Relaxed structures from a DFT study of the intrinsic stacking fault on (111) in a random zinc-blende GaAs0.75Sb0.25 alloy

They can include metastable forms and reference structures, such as a clean host or a free molecule. Learned potentials proposed many of the starting structures, and made any amorphous part.

The alloy (54 As, 72 Ga and 18 Sb atoms), relaxed in r2SCAN:
144
Lattice="12.2684 -7.0832 0 0 14.1663 0 -2.0447 1.1805 20.0692" pbc="T T T"
Ga 6.092 -1.214 0.291
Ga 2.045 -1.167 0.435
Ga 0.11 2.32 0.372
Ga 8.069 2.327 0.363
Ga 4.084 2.354 0.409
Ga 6.152 5.886 0.422
Ga 4.088 9.419 0.377
Ga 10.122 -1.116 0.498
Ga 2.144 5.828 0.485
Ga 10.227 6.048 0.471
Ga 8.059 9.362 0.475
Ga 0.131 9.533 0.499
As 4.07 9.405 2.844
Sb 6.116 -1.198 2.922
As 4.053 2.388 2.927
As 6.134 5.928 2.911
As 8.146 9.406 2.949
As 2.002 12.969 2.923
As 10.264 -1.176 2.981
Sb 0.01 2.365 2.981
Sb 8.176 2.38 2.973
As 2.078 5.907 2.961
As 10.22 5.937 2.966
As 0.06 9.451 2.96
Ga 4.1 7.1 3.662
Ga 6.086 10.485 3.706
Ga 2.099 10.616 3.676
Ga 10.117 -3.501 3.822
Ga 3.96 0.048 3.791
Ga 2.128 3.61 3.849
Ga 6.015 3.612 3.791
Ga 10.34 3.601 3.763
Ga 0.045 7.088 3.783
Ga 8.169 7.087 3.785
Ga -0.015 14.076 3.834
Ga 8.288 -0.064 3.875
As 6.103 3.537 6.244
As 10.207 3.536 6.224
Sb 6.174 -3.518 6.317
As 10.242 -3.529 6.305
As -0.033 0.028 6.294
As 8.243 0.006 6.315
As 4.043 0.058 6.262
As 2.041 3.512 6.317
As -0.026 7.05 6.275
Sb 4.097 7.048 6.284
As 8.21 7.088 6.254
Sb 2.005 10.656 6.284
Ga 6.151 1.169 6.937
Ga 8.173 4.722 6.938
Ga 10.216 -5.885 7.105
Ga 2.007 1.174 7.127
Ga 10.256 1.197 7.106
Ga 0.015 4.707 7.107
Ga -0.15 11.884 7.073
Ga 8.309 -2.297 7.193
Ga 4.08 -2.227 7.211
Ga 4.071 4.598 7.156
Ga 1.94 8.206 7.204
Ga 6.236 8.212 7.233
Sb 6.133 1.123 9.543
Sb 8.186 4.781 9.547
As 10.221 -5.839 9.602
As 10.299 1.106 9.595
As 2.013 1.198 9.607
As 0.008 4.712 9.597
As 4.012 4.754 9.601
As 8.226 -2.396 9.658
As 2.035 8.227 9.662
As 6.135 8.288 9.682
Sb 0.006 11.814 9.673
As 4.099 11.794 9.671
Ga 4.012 2.429 10.346
Ga 8.304 2.315 10.36
Ga -0.016 2.376 10.428
Ga 6.007 5.938 10.404
Ga 4.059 9.434 10.448
Ga 8.197 -4.726 10.479
Ga 6.16 -1.331 10.474
Ga 10.255 -1.228 10.45
Ga 2.147 -1.117 10.513
Ga 2.004 5.903 10.452
Ga 0.013 9.332 10.525
Ga 10.226 6.071 10.562
As 6.133 -1.308 12.925
As 10.268 -1.225 12.928
Sb 4.03 2.329 12.937
As -0.053 2.358 12.912
As 1.982 5.946 12.934
As 4.052 9.449 12.946
As 8.205 -4.688 12.961
Sb 8.248 2.351 12.956
Sb 6.12 5.961 13.011
As 10.278 5.987 13.02
As 0.04 9.424 12.991
As 2.027 12.95 12.978
Ga 4.096 -0.159 13.731
Ga 8.184 -0.156 13.659
Ga 1.896 3.611 13.707
Ga 10.232 -3.544 13.783
Ga 0.047 0.041 13.81
Ga 10.373 3.628 13.803
Ga -0.025 7.087 13.8
Ga 8.287 7.189 13.848
Ga 6.117 10.542 13.776
Ga 2.05 10.61 13.802
Ga 6.121 3.526 13.92
Ga 3.956 7.15 13.854
Sb 8.212 -0.019 16.246
As 10.22 -3.573 16.275
Sb 4.079 -0.054 16.338
Sb 1.997 3.583 16.307
As 10.305 3.61 16.255
As 0.033 7.104 16.276
As 4.078 7.127 16.332
As 8.2 7.128 16.302
As 6.115 10.525 16.252
As 2.034 10.58 16.304
As -0.044 14.147 16.298
As 6.172 3.609 16.362
Ga 8.142 -2.504 17.042
Ga 10.345 1.274 17.021
Ga 8.255 4.768 17.011
Ga 6.141 8.237 17.139
Ga 10.227 8.259 17.144
Ga 0.035 11.82 17.15
Ga 1.909 1.13 17.207
Ga 6.158 1.291 17.202
Ga -0.127 4.811 17.182
Ga 4.156 4.807 17.173
Ga 2.042 8.247 17.17
Ga 4.103 11.63 17.17
As 10.258 -5.902 19.637
Sb 8.192 4.768 19.636
As 4.062 11.746 19.641
As 0.064 11.851 19.649
Sb 8.139 -2.403 19.655
As 2.008 1.182 19.672
As 6.072 1.183 19.656
As 0.036 4.718 19.654
As 4.048 4.735 19.653
As 2.07 8.235 19.664
Sb -2 8.282 19.653
As 6.106 8.254 19.651

The alloy (54 As, 72 Ga and 18 Sb atoms), relaxed in r2SCAN:
144
Lattice="12.2684 -7.0832 0 0 14.1663 0 0 -2.3611 20.0679" pbc="T T T"
Ga 2.045 -1.176 0.329
Ga 6.074 -1.214 0.43
Ga 10.109 -1.117 0.356
Ga 4.084 2.341 0.4
Ga 6.145 5.888 0.369
Ga 10.23 6.055 0.44
Ga 4.071 9.436 0.427
Ga 8.039 9.371 0.353
Ga 0.106 2.316 0.511
Ga 8.086 2.34 0.48
Ga 2.146 5.825 0.478
Ga 0.14 9.541 0.532
As 6.131 5.87 2.838
As 6.089 -1.167 2.941
As 4.105 2.373 2.906
As 8.164 2.387 2.948
As 2.108 5.871 2.949
As 10.223 5.919 2.928
As 4.046 9.419 2.919
Sb 8.141 -4.743 2.964
Sb 2.027 -1.178 2.952
Sb 10.224 -1.151 2.968
As 0.081 2.341 2.994
As 0.024 9.46 3.003
Ga 6.121 3.562 3.653
Ga 10.227 3.57 3.748
Ga 8.144 6.94 3.721
Ga 4.142 7.062 3.658
Ga 10.348 -3.61 3.837
Ga 5.989 -3.5 3.817
Ga 4.152 0.073 3.812
Ga 8.056 0.062 3.803
Ga 2.104 3.533 3.81
Ga 0.131 7.12 3.774
Ga 2.045 10.54 3.843
Ga 12.176 -7.039 3.869
As 12.259 -0.013 6.23
As 10.259 3.556 6.231
As 6.083 -3.484 6.279
As 10.296 -3.539 6.29
As 0.024 0.012 6.335
As 4.078 -0.026 6.293
As 8.148 -0.01 6.25
As 2.024 3.505 6.293
Sb 6.13 3.508 6.277
Sb 4.049 7.109 6.273
Sb 8.222 7.1 6.328
As 2.019 10.66 6.299
Ga 8.204 -2.38 6.933
Ga 10.221 1.187 6.922
Ga 4.052 -2.357 7.132
Ga 6.108 1.056 7.144
Ga 2.066 1.165 7.121
Ga 0.031 4.733 7.109
Ga 12.261 4.737 7.111
Ga 1.901 8.345 7.069
Ga 10.354 -5.834 7.195
Ga 3.984 4.668 7.216
Ga 8.279 4.661 7.227
Ga 6.121 8.392 7.211
Sb 8.178 -2.417 9.539
Sb 10.23 1.247 9.537
As 4.058 -2.335 9.608
As 2.051 1.174 9.609
As 6.053 1.217 9.592
As 0.072 4.65 9.597
As 12.264 4.789 9.607
As 10.269 -5.933 9.66
As 4.078 4.69 9.671
As 8.177 4.745 9.677
Sb 2.051 8.274 9.669
As 6.141 8.254 9.672
Ga 6.058 -1.106 10.343
Ga 2.03 -1.164 10.431
Ga 10.346 -1.222 10.354
Ga 8.05 2.396 10.401
Ga 8.205 -4.871 10.473
Ga 0.027 2.319 10.457
Ga 4.048 2.363 10.455
Ga 2.055 5.793 10.528
Ga 6.105 5.893 10.451
Ga 10.237 5.899 10.479
Ga 4.19 9.512 10.51
Ga 0.004 9.614 10.559
As 8.183 -4.853 12.923
As 2 -1.19 12.912
Sb 6.077 -1.212 12.936
As 0.04 2.318 12.934
As 4.029 2.399 12.934
As 6.102 5.901 12.947
Sb 10.293 -1.195 12.95
Sb 8.167 2.415 13.01
As 2.085 5.877 12.995
As 10.248 5.932 12.963
As 4.073 9.407 12.976
As 0.061 9.526 13.015
Ga 6.147 -3.703 13.714
Ga 10.223 -3.694 13.68
Ga 3.942 0.068 13.718
Ga 0.015 -0.006 13.764
Ga 2.022 3.537 13.804
Ga 10.337 3.639 13.846
Ga 8.159 7.002 13.783
Ga 4.099 7.066 13.792
Ga 0.147 7.17 13.795
Ga 2.094 10.664 13.82
Ga 8.169 -0.02 13.919
Ga 6 3.601 13.856
As 0.009 -0.031 16.246
As 0.073 7.156 16.243
Sb 6.129 -3.591 16.317
Sb 10.242 -3.55 16.275
Sb 4.041 0.046 16.323
As 2.079 3.553 16.281
As 6.116 3.578 16.333
As 10.251 3.579 16.3
As 4.079 7.04 16.291
As 8.153 6.993 16.26
As 2.002 10.608 16.311
As 8.217 0.065 16.361
Ga 10.21 -6.058 17.021
Ga 10.294 1.219 17.026
Ga 0.131 4.824 17.009
Ga 8.186 4.689 17.109
Ga 12.267 4.737 17.139
Ga 2.076 8.266 17.132
Ga 3.974 -2.416 17.201
Ga 8.172 -2.238 17.234
Ga 1.907 1.26 17.205
Ga 6.211 1.257 17.186
Ga 4.083 4.714 17.169
Ga 6.129 8.11 17.173
Sb 10.213 -5.969 19.627
As 0.03 -2.328 19.633
As 8.151 4.703 19.601
Sb 0.058 4.759 19.633
As 2.104 8.292 19.625
As 4.075 -2.366 19.665
As 8.068 -2.334 19.696
As 2.061 1.16 19.689
As 6.109 1.177 19.668
Sb 10.236 1.219 19.66
As 4.105 4.715 19.664
As 6.071 8.235 19.65

The alloy (54 As, 72 Ga and 18 Sb atoms), relaxed in r2SCAN:
144
Lattice="12.2684 -7.0832 0 0 14.1663 0 2.0447 1.1805 20.0674" pbc="T T T"
Ga 10.114 -1.088 0.349
Ga 4.093 2.355 0.282
Ga 6.08 -1.208 0.41
Ga 6.133 5.885 0.428
Ga 10.231 6.051 0.447
Ga 4.08 9.413 0.431
Ga 8.055 9.363 0.425
Ga 0.146 9.547 0.377
Ga 0.119 2.324 0.487
Ga 8.064 2.35 0.504
Ga 2.155 5.832 0.501
Ga 2.058 12.99 0.463
As 6.09 -1.212 2.906
Sb 4.082 2.366 2.919
As 6.147 5.917 2.926
As 10.221 5.965 2.929
As 4.114 9.418 2.919
As 8.141 9.394 2.876
As 12.29 -4.752 2.959
Sb 10.198 -1.179 2.96
As 8.122 2.387 2.986
Sb 12.294 2.395 2.98
As 2.125 5.878 2.988
As 2.036 12.974 2.962
Ga 10.191 -3.687 3.675
Ga 8.166 7.093 3.679
Ga 6.152 10.598 3.656
Ga 4.068 -0.094 3.792
Ga 12.404 -0.065 3.847
Ga 8.032 0.039 3.823
Ga 6.182 3.62 3.835
Ga 10.114 3.626 3.771
Ga 4.138 7.083 3.801
Ga 12.276 7.088 3.787
Ga 2.173 10.666 3.81
Ga 1.967 3.576 3.865
As 10.198 3.537 6.23
Sb 10.269 -3.524 6.296
As 4.053 0.033 6.265
As 12.345 0.006 6.297
As 8.124 0.054 6.281
As 6.116 3.517 6.308
As 2.073 3.553 6.332
Sb 8.177 7.042 6.295
As 4.066 7.05 6.289
As 12.308 7.086 6.256
As 2.041 10.618 6.257
Sb 6.08 10.65 6.271
Ga 10.247 1.166 6.924
Ga 12.264 4.72 6.941
Ga 2.042 1.194 7.112
Ga 6.084 1.178 7.121
Ga 8.158 4.588 7.147
Ga 4.106 4.711 7.127
Ga 2.079 8.276 7.118
Ga 3.947 11.899 7.08
Ga 12.397 -2.296 7.187
Ga 8.166 -2.242 7.196
Ga 6.025 8.209 7.216
Ga 10.326 8.209 7.222
Sb 10.22 1.123 9.534
As 2.04 1.244 9.608
As 6.094 1.198 9.601
As 4.092 4.714 9.612
As 8.099 4.749 9.594
Sb 12.27 4.779 9.55
As 2.116 8.186 9.604
As 8.182 -2.378 9.66
As 12.311 -2.396 9.654
As 6.12 8.228 9.672
As 10.219 8.287 9.673
Sb 4.093 11.819 9.676
Ga 8.095 2.425 10.339
Ga 12.39 2.312 10.362
Ga 4.073 2.377 10.433
Ga 10.093 5.939 10.401
Ga 8.148 9.433 10.448
Ga 12.28 -4.727 10.477
Ga 10.245 -1.334 10.464
Ga 6.237 -1.117 10.51
Ga 2.068 5.856 10.461
Ga 6.095 5.899 10.453
Ga 4.099 9.336 10.529
Ga 2.043 13.154 10.565
As 10.227 -1.31 12.918
Sb 8.119 2.326 12.931
As 4.047 2.36 12.914
As 2.086 5.86 12.938
As 6.082 5.94 12.931
As 8.149 9.449 12.944
As 12.294 -4.688 12.961
As 6.123 -1.215 12.977
Sb 12.346 2.347 12.957
Sb 10.216 5.966 13.01
As 4.133 9.427 12.995
As 2.103 13.072 13.02
Ga 8.194 -0.162 13.723
Ga 12.265 -0.156 13.678
Ga 5.991 3.61 13.726
Ga 10.206 -3.621 13.784
Ga 4.139 0.044 13.808
Ga 2.057 3.535 13.773
Ga 4.075 7.083 13.787
Ga 6.148 10.61 13.798
Ga 2.196 10.718 13.808
Ga 10.213 3.522 13.897
Ga 8.048 7.15 13.852
Ga 12.384 7.191 13.856
As 10.199 -3.636 16.264
Sb 8.173 -0.057 16.329
As 4.043 -0.016 16.295
Sb 12.279 -0.016 16.271
As 2.045 3.502 16.259
Sb 6.087 3.582 16.334
As 10.256 3.606 16.336
As 4.132 7.097 16.257
As 8.163 7.129 16.327
As 12.295 7.131 16.313
As 6.132 10.581 16.3
As 2.122 10.702 16.259
Ga 12.247 -2.52 17.038
Ga 12.322 4.765 17.008
Ga 2.177 8.351 16.978
Ga 10.226 8.235 17.133
Ga 4.138 11.825 17.134
Ga 8.186 -2.523 17.194
Ga 6.007 1.109 17.203
Ga 2.056 1.184 17.165
Ga 10.215 1.313 17.227
Ga 3.943 4.813 17.182
Ga 8.265 4.811 17.167
Ga 6.129 8.25 17.17
Sb 12.252 -2.416 19.647
As 8.167 4.742 19.644
Sb 12.252 4.765 19.634
As 10.186 8.244 19.637
Sb 2.118 8.279 19.594
As 4.186 11.864 19.627
As 2.095 1.198 19.671
As 6.104 1.161 19.667
As 10.113 1.225 19.69
As 4.102 4.723 19.656
As 6.155 8.246 19.671
As 8.133 11.765 19.675

The alloy (54 As, 72 Ga and 18 Sb atoms), relaxed in r2SCAN:
144
Lattice="12.2684 -7.0832 0 0 14.1663 0 0 -2.3611 20.0677" pbc="T T T"
Ga 8.056 -2.338 0.317
Ga 2.048 1.183 0.307
Ga 4.103 -2.352 0.429
Ga 10.108 1.124 0.364
Ga 6.08 1.201 0.402
Ga 4.065 4.739 0.363
Ga 8.07 4.785 0.427
Ga 6.143 8.269 0.382
Ga 0.115 4.65 0.512
Ga 10.23 8.102 0.462
Ga 2.149 8.362 0.465
Ga 0.122 11.859 0.453
As 10.229 -5.972 2.941
As 4.076 -2.396 2.932
Sb 8.149 -2.395 2.947
Sb 2.042 1.187 2.94
As 6.089 1.208 2.898
As 4.087 4.751 2.852
As 8.148 4.775 2.895
As 6.12 8.245 2.856
As 2.097 8.3 2.939
As 0.022 11.835 2.944
Sb 10.222 1.217 2.967
As 0.078 4.706 2.98
Ga 6.112 3.575 3.646
Ga 4.125 7.076 3.638
Ga 8.14 7.11 3.678
Ga 6.011 -3.654 3.797
Ga 10.352 -3.625 3.78
Ga 4.166 -0.073 3.806
Ga 8.052 0.068 3.837
Ga 2.115 3.64 3.838
Ga 10.214 3.708 3.768
Ga 0.114 7.042 3.77
Ga 2.03 10.648 3.785
Ga 12.198 -7.136 3.855
As 12.245 -0.024 6.238
As 6.088 -3.528 6.277
As 10.303 -3.541 6.263
As 4.084 -0.067 6.296
As 0.032 -0.002 6.337
As 8.15 -0.022 6.287
As 2.03 3.52 6.322
Sb 6.127 3.499 6.28
As 10.259 3.585 6.255
Sb 4.044 7.102 6.268
Sb 8.217 7.138 6.307
As 2 10.679 6.27
Ga 8.204 -2.405 6.94
Ga 10.217 1.199 6.934
Ga 1.894 8.353 7.037
Ga 4.052 -2.39 7.131
Ga 6.103 1.041 7.146
Ga 2.075 1.156 7.112
Ga 0.027 4.731 7.127
Ga 12.262 4.743 7.147
Ga 10.361 -5.831 7.184
Ga 3.991 4.671 7.239
Ga 8.27 4.688 7.211
Ga 6.113 8.376 7.239
Sb 8.18 -2.428 9.547
Sb 10.232 1.249 9.548
As 4.059 -2.35 9.607
As 2.056 1.169 9.606
As 6.049 1.211 9.591
As 0.064 4.645 9.61
Sb 2.046 8.28 9.646
As 0.001 11.867 9.633
As 10.274 -5.934 9.651
As 4.082 4.689 9.69
As 8.171 4.757 9.666
As 6.138 8.243 9.692
Ga 6.057 -1.113 10.338
Ga 2.038 -1.165 10.439
Ga 10.342 -1.221 10.369
Ga 8.046 2.405 10.387
Ga 8.208 -4.88 10.478
Ga 0.031 2.312 10.46
Ga 4.049 2.358 10.464
Ga 2.051 5.801 10.518
Ga 6.106 5.891 10.473
Ga 10.235 5.903 10.476
Ga 4.184 9.505 10.512
Ga 0.007 9.607 10.575
As 8.185 -4.853 12.928
As 2.005 -1.184 12.921
Sb 6.075 -1.21 12.93
As 0.044 2.317 12.936
As 4.034 2.4 12.943
Sb 10.294 -1.189 12.967
Sb 8.162 2.427 12.998
As 2.083 5.888 12.986
As 6.103 5.908 12.967
As 10.245 5.942 12.958
As 4.069 9.41 12.975
As 0.06 9.526 13.03
Ga 6.145 -3.701 13.709
Ga 10.227 -3.698 13.681
Ga 3.948 0.068 13.733
Ga 0.013 -0.008 13.771
Ga 2.026 3.547 13.792
Ga 10.331 3.649 13.836
Ga 8.164 7.005 13.8
Ga 4.093 7.072 13.797
Ga 0.152 7.17 13.818
Ga 2.096 10.666 13.821
Ga 8.163 -0.01 13.91
Ga 6.002 3.607 13.868
Sb 6.128 -3.598 16.311
Sb 10.244 -3.567 16.275
As 0.005 -0.049 16.256
Sb 4.044 0.036 16.341
As 2.085 3.56 16.263
As 6.116 3.585 16.346
As 10.239 3.584 16.288
As 4.074 7.047 16.294
As 8.16 6.99 16.28
As 0.08 7.148 16.271
As 2.007 10.603 16.311
As 8.206 0.072 16.353
Ga 10.287 1.227 16.997
Ga 0.128 4.8 17.011
Ga 10.218 -6.065 17.05
Ga 8.185 4.691 17.135
Ga 12.265 4.705 17.135
Ga 3.977 -2.43 17.208
Ga 8.175 -2.238 17.196
Ga 1.901 1.271 17.169
Ga 6.206 1.268 17.192
Ga 4.081 4.726 17.163
Ga 6.131 8.106 17.166
Ga 2.083 8.278 17.157
As 8.08 -2.346 19.637
As 2.06 1.174 19.623
Sb 10.226 1.233 19.606
Sb 0.057 4.726 19.624
As 4.102 4.744 19.643
As 8.153 4.717 19.627
As 6.078 8.229 19.624
As 0.028 11.794 19.614
Sb 10.227 -5.971 19.653
As 4.077 -2.38 19.66
As 6.102 1.202 19.663
As 2.108 8.308 19.651

The alloy (54 As, 72 Ga and 18 Sb atoms), relaxed in r2SCAN:
144
Lattice="12.2684 -7.0832 0 0 14.1663 0 2.0447 1.1805 20.0681" pbc="T T T"
Ga 8.053 -2.323 0.258
Ga 2.046 1.19 0.293
Ga 10.111 1.111 0.374
Ga 6.082 1.212 0.422
Ga 4.077 4.744 0.419
Ga 10.221 8.092 0.433
Ga 6.132 8.248 0.382
Ga 4.094 11.823 0.41
Ga 0.123 4.657 0.497
Ga 8.057 4.77 0.454
Ga 2.168 8.347 0.477
Ga 0.12 11.853 0.458
Sb 8.15 -2.374 2.87
Sb 2.039 1.199 2.919
As 6.1 1.218 2.93
As 12.287 4.744 2.949
As 4.105 4.76 2.934
As 8.127 4.758 2.929
As 6.101 8.21 2.859
As 10.217 8.191 2.902
As 4.067 11.783 2.903
As 12.355 -2.368 2.962
Sb 10.225 1.188 2.981
As 2.122 8.276 2.957
Ga 10.334 -3.612 3.667
Ga 8.141 7.109 3.671
Ga 6.028 10.512 3.667
Ga 4.16 -0.055 3.785
Ga 12.406 -0.042 3.795
Ga 2.107 3.644 3.848
Ga 6.109 3.558 3.783
Ga 10.203 3.682 3.753
Ga 12.19 7.047 3.816
Ga 4.126 7.078 3.785
Ga 2.041 10.624 3.761
Ga 8.05 0.044 3.863
As 10.216 3.548 6.231
As 1.999 10.61 6.233
Sb 10.293 -3.505 6.299
As 4.069 0.037 6.267
As 12.35 0.013 6.272
As 8.134 0.056 6.322
As 6.106 3.496 6.282
As 2.105 3.567 6.331
As 4.063 7.043 6.291
Sb 8.167 7.057 6.296
As 12.294 7.088 6.287
Sb 6.058 10.631 6.285
Ga 10.263 1.176 6.938
Ga 12.258 4.726 6.984
Ga 2.049 1.202 7.104
Ga 6.088 1.176 7.145
Ga 8.153 4.587 7.111
Ga 4.124 4.711 7.147
Ga 2.075 8.276 7.117
Ga 3.92 11.891 7.053
Ga 8.162 -2.252 7.193
Ga 12.421 -2.282 7.183
Ga 6.013 8.201 7.24
Ga 10.318 8.222 7.23
Sb 10.232 1.128 9.546
As 12.324 -2.388 9.649
As 2.047 1.248 9.606
As 6.1 1.203 9.616
As 4.104 4.715 9.628
As 8.096 4.749 9.569
Sb 12.276 4.782 9.584
As 2.115 8.19 9.605
As 8.186 -2.384 9.66
As 6.121 8.226 9.69
As 10.218 8.298 9.678
Sb 4.082 11.82 9.656
Ga 8.104 2.433 10.34
Ga 12.395 2.312 10.387
Ga 4.076 2.376 10.444
Ga 10.082 5.942 10.389
Ga 12.286 -4.72 10.473
Ga 10.25 -1.335 10.461
Ga 6.232 -1.122 10.496
Ga 2.075 5.86 10.464
Ga 6.103 5.897 10.466
Ga 4.095 9.34 10.526
Ga 8.147 9.434 10.464
Ga 2.051 13.161 10.577
As 10.227 -1.315 12.916
Sb 8.119 2.328 12.932
As 4.046 2.352 12.924
As 2.085 5.858 12.94
As 6.079 5.937 12.943
As 12.293 -4.686 12.958
As 6.114 -1.221 12.963
Sb 12.337 2.345 12.981
Sb 10.2 5.967 12.999
As 4.123 9.427 12.991
As 8.143 9.447 12.96
As 2.103 13.069 13.032
Ga 8.188 -0.165 13.705
Ga 12.266 -0.162 13.687
Ga 5.991 3.607 13.731
Ga 10.207 -3.623 13.792
Ga 4.144 0.036 13.823
Ga 2.059 3.533 13.775
Ga 4.069 7.086 13.79
Ga 12.372 7.188 13.838
Ga 6.136 10.611 13.795
Ga 2.193 10.714 13.821
Ga 10.204 3.534 13.912
Ga 8.044 7.147 13.868
As 10.208 -3.635 16.275
Sb 8.176 -0.058 16.309
As 4.061 -0.022 16.314
Sb 12.288 -0.021 16.28
As 2.06 3.497 16.259
Sb 6.092 3.583 16.337
As 4.129 7.106 16.261
As 8.161 7.13 16.346
As 12.285 7.127 16.291
As 6.117 10.588 16.293
As 2.123 10.697 16.274
As 10.249 3.626 16.353
Ga 12.268 -2.525 17.043
Ga 12.329 4.772 17.011
Ga 2.174 8.349 17.009
Ga 2.047 1.162 17.13
Ga 10.229 8.232 17.135
Ga 8.175 -2.525 17.164
Ga 6.031 1.117 17.206
Ga 10.217 1.318 17.186
Ga 3.956 4.82 17.176
Ga 8.246 4.815 17.199
Ga 6.124 8.264 17.161
Ga 4.128 11.817 17.161
Sb 12.276 -2.432 19.64
As 2.074 1.162 19.607
As 10.119 1.213 19.622
As 4.121 4.725 19.633
Sb 12.263 4.768 19.625
As 10.189 8.241 19.628
Sb 2.108 8.274 19.623
As 6.146 8.27 19.642
As 8.116 11.759 19.621
As 6.126 1.172 19.659
As 8.138 4.745 19.676
As 4.15 11.837 19.655

The alloy (54 As, 72 Ga and 18 Sb atoms), relaxed in r2SCAN:
144
Lattice="12.2684 -7.0832 0 0 14.1663 0 -2.0447 1.1805 20.0695" pbc="T T T"
Ga 8.071 -2.328 0.283
Ga 10.12 1.114 0.349
Ga 2.045 1.183 0.295
Ga 4.108 -2.342 0.379
Ga 6.087 1.208 0.433
Ga 4.07 4.732 0.388
Ga 2.151 8.345 0.436
Ga 6.152 8.255 0.382
Ga 0.112 11.861 0.431
Ga 0.109 4.653 0.533
Ga 8.059 4.789 0.479
Ga 10.211 8.106 0.479
Sb 8.165 -2.384 2.906
Sb 2.038 1.186 2.922
As 6.107 1.204 2.943
Sb 10.241 1.192 2.95
As 4.09 4.748 2.884
As 6.132 8.224 2.858
As 2.092 8.274 2.904
As 0.012 11.833 2.914
As 4.079 11.781 2.861
As 0.063 4.714 3.009
As 8.135 4.781 2.962
As 10.205 8.208 2.965
Ga 4.117 7.088 3.645
Ga 6.097 3.566 3.746
Ga 10.218 3.67 3.742
Ga 6.019 10.525 3.68
Ga 2.046 10.629 3.664
Ga 10.329 -3.608 3.817
Ga 4.155 -0.083 3.786
Ga 2.1 3.634 3.836
Ga 0.124 7.05 3.823
Ga 8.14 7.124 3.782
Ga -0.084 14.118 3.821
Ga 8.093 0.05 3.855
As 6.124 3.515 6.226
As 10.179 3.557 6.217
Sb 6.16 -3.517 6.303
As 10.288 -3.546 6.314
As -0.051 0.045 6.291
As 4.086 0.02 6.272
As 8.216 0.026 6.311
As 2.04 3.51 6.314
As -0.011 7.042 6.314
Sb 4.093 7.041 6.278
As 8.206 7.104 6.266
Sb 1.99 10.658 6.287
Ga 6.15 1.169 6.995
Ga 8.159 4.735 6.959
Ga 10.213 -5.883 7.142
Ga 8.316 -2.3 7.142
Ga 2.022 1.159 7.094
Ga 10.246 1.206 7.087
Ga 4.084 4.585 7.13
Ga 0.033 4.702 7.15
Ga -0.167 11.894 7.058
Ga 4.077 -2.245 7.238
Ga 1.946 8.21 7.226
Ga 6.227 8.215 7.23
As 10.22 -5.838 9.629
As 8.231 -2.396 9.623
Sb 6.128 1.132 9.587
As 10.292 1.109 9.585
As 2.019 1.193 9.584
As 0.011 4.711 9.628
As 4.015 4.751 9.582
Sb 8.179 4.786 9.566
As 2.038 8.231 9.681
As 6.129 8.295 9.68
Sb -0.004 11.817 9.66
As 4.094 11.787 9.69
Ga 10.247 -1.224 10.449
Ga 8.309 2.318 10.379
Ga -0.003 2.369 10.434
Ga 3.999 2.436 10.355
Ga 5.998 5.944 10.403
Ga 8.191 -4.718 10.477
Ga 6.169 -1.34 10.467
Ga 2.139 -1.115 10.506
Ga 2.015 5.901 10.456
Ga 0.006 9.336 10.519
Ga 4.062 9.432 10.47
Ga 10.227 6.068 10.576
As 6.144 -1.319 12.92
As 10.266 -1.224 12.928
Sb 4.023 2.331 12.943
As -0.034 2.352 12.918
As 1.996 5.94 12.937
As 8.204 -4.685 12.959
Sb 8.255 2.345 12.975
Sb 6.118 5.965 13.009
As 10.286 5.982 13.032
As 0.038 9.425 12.987
As 4.06 9.445 12.966
As 2.025 12.949 12.971
Ga 4.102 -0.166 13.706
Ga 8.179 -0.163 13.683
Ga 1.899 3.615 13.741
Ga 10.241 -3.55 13.764
Ga 0.052 0.04 13.826
Ga 10.375 3.628 13.823
Ga -0.017 7.084 13.784
Ga 8.288 7.188 13.838
Ga 6.122 10.543 13.799
Ga 2.049 10.61 13.794
Ga 6.118 3.528 13.909
Ga 3.958 7.146 13.873
As 10.233 -3.585 16.25
Sb 4.081 -0.058 16.308
Sb 8.19 -0.025 16.275
Sb 1.995 3.593 16.348
As 10.296 3.611 16.276
As 0.04 7.104 16.257
As 8.194 7.128 16.29
As 6.117 10.53 16.28
As 2.027 10.59 16.292
As -0.039 14.15 16.317
As 6.156 3.618 16.351
As 4.072 7.128 16.351
Ga 8.178 -2.526 17.046
Ga 10.348 1.257 16.996
Ga 8.231 4.772 17.007
Ga 6.142 8.231 17.138
Ga 10.216 8.255 17.137
Ga 1.937 1.123 17.201
Ga 6.123 1.311 17.193
Ga -0.149 4.822 17.181
Ga 4.162 4.813 17.206
Ga 2.036 8.267 17.163
Ga 4.088 11.643 17.164
Ga 0.035 11.82 17.153
As 10.239 -5.906 19.616
Sb 8.192 -2.435 19.648
As 6.033 1.206 19.632
As 0.012 4.723 19.639
Sb 8.163 4.774 19.619
As 6.11 8.247 19.634
Sb -1.986 8.255 19.606
As 2.066 8.274 19.643
As 0.06 11.844 19.64
As 4.044 11.763 19.62
As 2.04 1.177 19.652
As 4.061 4.744 19.684
